Relaxed structures from a DFT study of the reaction PH3(g) → PH2* + H* (dissociative adsorption) at the two atoms of one dimer (bare Si and bare Si) on clean Si(001)-2×1, strained by +1.5% in its plane

They can include metastable forms and reference structures, such as a clean host or a free molecule. Learned potentials proposed many of the starting structures, and made any amorphous part.

A slab (H35PSi112), relaxed in r2SCAN+rVV10 with the first 64 atoms held:
148
Lattice="15.6054 0 0 0 15.6054 0 0 0 25" pbc="T T F"
H 1.951 0.807 6
H 5.852 0.807 6
H 9.753 0.807 6
H 13.655 0.807 6
H 1.951 3.094 6
H 5.852 3.094 6
H 9.753 3.094 6
H 13.655 3.094 6
H 1.951 4.708 6
H 5.852 4.708 6
H 9.753 4.708 6
H 13.655 4.708 6
H 1.951 6.996 6
H 5.852 6.996 6
H 9.753 6.996 6
H 13.655 6.996 6
H 1.951 8.61 6
H 5.852 8.61 6
H 9.753 8.61 6
H 13.655 8.61 6
H 1.951 10.897 6
H 5.852 10.897 6
H 9.753 10.897 6
H 13.655 10.897 6
H 1.951 12.511 6
H 5.852 12.511 6
H 9.753 12.511 6
H 13.655 12.511 6
H 1.951 14.798 6
H 5.852 14.798 6
H 9.753 14.798 6
H 13.655 14.798 6
Si 1.951 1.951 6.955
Si 5.852 1.951 6.955
Si 9.753 1.951 6.955
Si 13.655 1.951 6.955
Si 1.951 5.852 6.955
Si 5.852 5.852 6.955
Si 9.753 5.852 6.955
Si 13.655 5.852 6.955
Si 1.951 9.753 6.955
Si 5.852 9.753 6.955
Si 9.753 9.753 6.955
Si 13.655 9.753 6.955
Si 1.951 13.655 6.955
Si 5.852 13.655 6.955
Si 9.753 13.655 6.955
Si 13.655 13.655 6.955
Si 0 1.951 8.3
Si 3.901 1.951 8.3
Si 7.803 1.951 8.3
Si 11.704 1.951 8.3
Si 0 5.852 8.3
Si 3.901 5.852 8.3
Si 7.803 5.852 8.3
Si 11.704 5.852 8.3
Si 0 9.753 8.3
Si 3.901 9.753 8.3
Si 7.803 9.753 8.3
Si 11.704 9.753 8.3
Si 0 13.655 8.3
Si 3.901 13.655 8.3
Si 7.803 13.655 8.3
Si 11.704 13.655 8.3
Si 3.965 0 9.638
Si 7.787 0 9.643
Si 11.763 0 9.642
Si 15.588 0 9.644
Si 3.917 3.901 9.644
Si 7.745 3.902 9.641
Si 11.722 3.9 9.644
Si 15.54 3.902 9.64
Si 3.965 7.803 9.636
Si 7.79 7.803 9.643
Si 11.768 7.803 9.638
Si 15.588 7.803 9.644
Si 3.917 11.704 9.644
Si 7.745 11.704 9.641
Si 11.722 11.706 9.644
Si 15.54 11.704 9.64
Si 1.984 0 10.878
Si 9.782 0 10.886
Si 1.916 3.903 10.881
Si 9.727 3.903 10.884
Si 1.985 7.803 10.875
Si 9.789 7.803 10.881
Si 1.916 11.703 10.881
Si 9.727 11.703 10.884
Si 5.88 0 11.088
Si 13.68 0 11.091
Si 5.826 3.9 11.086
Si 13.627 3.905 11.092
Si 5.878 7.803 11.082
Si 13.681 7.803 11.09
Si 5.826 11.705 11.086
Si 13.627 11.701 11.092
Si 1.949 1.95 12.187
Si 9.75 1.951 12.191
Si 9.757 5.849 12.182
Si 1.95 5.856 12.186
Si 1.95 9.75 12.187
Si 9.758 9.757 12.183
Si 1.95 13.655 12.186
Si 9.751 13.655 12.191
Si 5.852 1.95 12.485
Si 13.651 1.952 12.488
Si 5.854 5.854 12.478
Si 13.643 5.856 12.492
Si 5.854 9.752 12.478
Si 13.643 9.751 12.491
Si 5.853 13.655 12.485
Si 13.651 13.654 12.488
Si 3.785 1.848 13.712
Si 11.583 1.856 13.717
Si 0.114 2.052 13.715
Si 7.914 2.053 13.719
Si 0.114 5.755 13.715
Si 7.937 5.768 13.67
Si 3.789 5.956 13.709
Si 11.577 5.976 13.728
Si 11.577 9.63 13.729
Si 3.789 9.65 13.709
Si 0.113 9.849 13.715
Si 7.937 9.838 13.671
Si 0.115 13.553 13.714
Si 7.915 13.551 13.718
Si 11.582 13.749 13.717
Si 3.785 13.758 13.712
Si 0.998 0 14.442
Si 8.795 0 14.445
Si 2.905 3.903 14.433
Si 10.707 3.919 14.426
Si 2.906 11.704 14.435
Si 10.707 11.687 14.427
Si 1 7.802 14.455
Si 8.685 7.803 14.651
Si 3.228 0.001 15.128
Si 11.022 0 15.116
Si 0.678 3.904 15.123
Si 8.477 3.923 15.094
Si 3.243 7.803 15.136
Si 0.679 11.701 15.121
Si 8.477 11.683 15.096
Si 11.049 7.803 15.211
P 7.721 7.8 16.727
H 6.309 7.795 16.763
H 8.046 6.702 17.544
H 8.039 8.898 17.546

A slab (H35PSi112), relaxed in r2SCAN+rVV10 with the first 64 atoms held:
148
Lattice="15.6054 0 0 0 15.6054 0 0 0 25" pbc="T T F"
H 1.951 0.807 6
H 5.852 0.807 6
H 9.753 0.807 6
H 13.655 0.807 6
H 1.951 3.094 6
H 5.852 3.094 6
H 9.753 3.094 6
H 13.655 3.094 6
H 1.951 4.708 6
H 5.852 4.708 6
H 9.753 4.708 6
H 13.655 4.708 6
H 1.951 6.996 6
H 5.852 6.996 6
H 9.753 6.996 6
H 13.655 6.996 6
H 1.951 8.61 6
H 5.852 8.61 6
H 9.753 8.61 6
H 13.655 8.61 6
H 1.951 10.897 6
H 5.852 10.897 6
H 9.753 10.897 6
H 13.655 10.897 6
H 1.951 12.511 6
H 5.852 12.511 6
H 9.753 12.511 6
H 13.655 12.511 6
H 1.951 14.798 6
H 5.852 14.798 6
H 9.753 14.798 6
H 13.655 14.798 6
Si 1.951 1.951 6.955
Si 5.852 1.951 6.955
Si 9.753 1.951 6.955
Si 13.655 1.951 6.955
Si 1.951 5.852 6.955
Si 5.852 5.852 6.955
Si 9.753 5.852 6.955
Si 13.655 5.852 6.955
Si 1.951 9.753 6.955
Si 5.852 9.753 6.955
Si 9.753 9.753 6.955
Si 13.655 9.753 6.955
Si 1.951 13.655 6.955
Si 5.852 13.655 6.955
Si 9.753 13.655 6.955
Si 13.655 13.655 6.955
Si 0 1.951 8.3
Si 3.901 1.951 8.3
Si 7.803 1.951 8.3
Si 11.704 1.951 8.3
Si 0 5.852 8.3
Si 3.901 5.852 8.3
Si 7.803 5.852 8.3
Si 11.704 5.852 8.3
Si 0 9.753 8.3
Si 3.901 9.753 8.3
Si 7.803 9.753 8.3
Si 11.704 9.753 8.3
Si 0 13.655 8.3
Si 3.901 13.655 8.3
Si 7.803 13.655 8.3
Si 11.704 13.655 8.3
Si 3.965 0 9.639
Si 7.787 0 9.643
Si 11.763 0 9.641
Si 15.588 0 9.645
Si 3.917 3.901 9.645
Si 7.745 3.902 9.641
Si 11.721 3.9 9.644
Si 15.54 3.902 9.64
Si 3.965 7.803 9.635
Si 7.79 7.803 9.643
Si 11.768 7.803 9.638
Si 15.587 7.803 9.644
Si 3.917 11.704 9.644
Si 7.745 11.703 9.641
Si 11.722 11.706 9.644
Si 15.54 11.704 9.64
Si 1.984 0 10.877
Si 9.782 0 10.885
Si 1.915 3.903 10.88
Si 9.727 3.902 10.885
Si 1.985 7.803 10.874
Si 9.789 7.802 10.88
Si 1.916 11.703 10.88
Si 9.727 11.703 10.884
Si 5.88 0 11.088
Si 13.679 0.001 11.091
Si 5.826 3.9 11.087
Si 13.626 3.905 11.093
Si 5.878 7.803 11.082
Si 13.68 7.803 11.09
Si 5.826 11.705 11.086
Si 13.626 11.701 11.092
Si 1.949 1.95 12.187
Si 9.751 1.95 12.191
Si 9.757 5.849 12.182
Si 1.949 5.856 12.185
Si 1.95 9.75 12.186
Si 9.758 9.756 12.182
Si 1.949 13.655 12.186
Si 9.751 13.655 12.19
Si 5.853 1.951 12.486
Si 13.649 1.952 12.488
Si 5.854 5.854 12.479
Si 13.641 5.856 12.493
Si 5.855 9.752 12.478
Si 13.642 9.75 12.491
Si 5.853 13.655 12.486
Si 13.649 13.654 12.489
Si 3.785 1.848 13.712
Si 11.581 1.855 13.718
Si 0.114 2.053 13.714
Si 7.916 2.055 13.719
Si 0.113 5.755 13.714
Si 7.937 5.767 13.671
Si 3.788 5.957 13.708
Si 11.575 5.976 13.73
Si 3.789 9.65 13.708
Si 11.575 9.631 13.729
Si 0.113 9.849 13.714
Si 7.938 9.838 13.67
Si 7.916 13.549 13.718
Si 0.114 13.553 13.713
Si 3.784 13.759 13.711
Si 11.581 13.752 13.718
Si 0.997 0 14.44
Si 8.796 0 14.443
Si 2.905 3.904 14.433
Si 10.704 3.919 14.425
Si 2.905 11.703 14.432
Si 10.705 11.688 14.424
Si 0.999 7.802 14.455
Si 8.685 7.802 14.652
Si 3.225 0.001 15.127
Si 11.021 0.001 15.119
Si 0.678 3.904 15.122
Si 8.476 3.923 15.099
Si 3.242 7.803 15.135
Si 0.679 11.701 15.12
Si 8.477 11.682 15.098
Si 11.048 7.804 15.212
H 6.269 7.803 16.697
P 7.682 7.824 16.709
H 7.959 8.95 17.506
H 7.995 6.757 17.571
